Relaxed point defects in HfTa3Ir4Sr8O24 (P-1)

Each is one defect in a periodic cell, named by the atoms that it adds and removes. Nearby atoms may have rearranged, and its site needn't be the most stable one. Unless it was free, the lattice is the bulk crystal's, which may come from another functional.

One O vacancy (Hf2Ir8O47Sr16Ta6, net moment 1.2 μB), relaxed in r2SCAN:
79
Lattice="-7.9288 -7.9826 -0.0146 0.061 -7.9733 7.9645 -7.9757 0.0058 7.9649" pbc="T T T"
Sr -5.938 -5.93 1.943
O -3.797 -4.188 1.935
O -7.718 -8.124 1.974
Sr -1.903 -1.869 1.957
O -9.957 -7.808 3.746
O -7.801 -5.94 3.78
O -5.988 -3.829 3.767
O -3.803 -1.952 3.783
Ir -7.935 -7.979 3.967
Ta -3.936 -7.963 3.96
Ir -3.962 -3.983 3.963
O -8.068 -10.003 4.115
O -4.089 -6.01 4.147
O -5.904 -8.111 4.167
O -1.935 -4.156 4.169
O -7.686 -12.066 5.901
Sr -9.986 -10.028 5.887
Sr -5.915 -10.035 5.869
O -11.691 -8.142 5.915
O -3.722 -8.132 5.919
Sr -9.993 -6.036 5.927
Sr -5.969 -6.049 5.928
O -7.733 -4.198 5.928
O -8.17 -7.922 5.979
Sr -2.007 -6 6.004
O -4.153 -3.778 5.989
Sr -6.06 -2.018 5.998
O -9.926 -12.031 7.728
O -5.94 -8.301 7.7
O -13.896 -8.097 7.696
O -9.969 -4.189 7.744
O -8.161 -1.977 7.731
O -12.088 -5.945 7.751
O -4.146 -5.937 7.754
Hf -7.876 -15.901 7.919
Ir -7.894 -11.78 7.927
Ir -11.906 -7.979 7.941
Ir -3.942 -7.981 7.943
Ir -7.95 -3.975 7.949
Hf -7.897 -7.906 7.982
Ta -3.966 -3.966 7.95
O -7.697 -13.865 8.143
O -5.848 -11.739 8.106
O -11.761 -9.995 8.138
O -3.667 -10 8.125
O -9.902 -7.942 8.2
O -1.963 -7.719 8.167
O -7.711 -5.987 8.198
O -5.926 -3.793 8.16
Sr -9.754 -13.881 9.9
O -11.693 -12.174 9.891
Sr -13.873 -9.884 9.897
Sr -5.786 -9.939 9.933
O -7.72 -8.366 9.931
Sr -9.897 -5.922 9.933
O -8.088 -11.711 9.977
Sr -9.904 -9.908 10.001
O -12.13 -7.802 9.963
O -4.156 -7.812 9.971
Sr -5.849 -5.877 9.982
O -8.174 -3.779 9.965
O -13.913 -11.803 11.694
O -11.782 -9.925 11.749
O -9.948 -7.828 11.711
O -7.786 -5.939 11.694
Ir -11.88 -11.96 11.917
Ta -7.884 -11.944 11.932
Ir -7.918 -7.983 11.919
Ta -3.935 -7.962 11.932
Ta -7.954 -3.978 11.917
O -12.019 -13.988 12.111
O -9.851 -12.106 12.123
O -5.892 -8.128 12.139
O -8.048 -9.995 12.207
Sr -13.937 -14.001 13.936
O -12.038 -11.761 13.941
Sr -9.935 -10.004 13.94
O -8.118 -7.664 13.89
Ta -11.871 -11.955 15.902
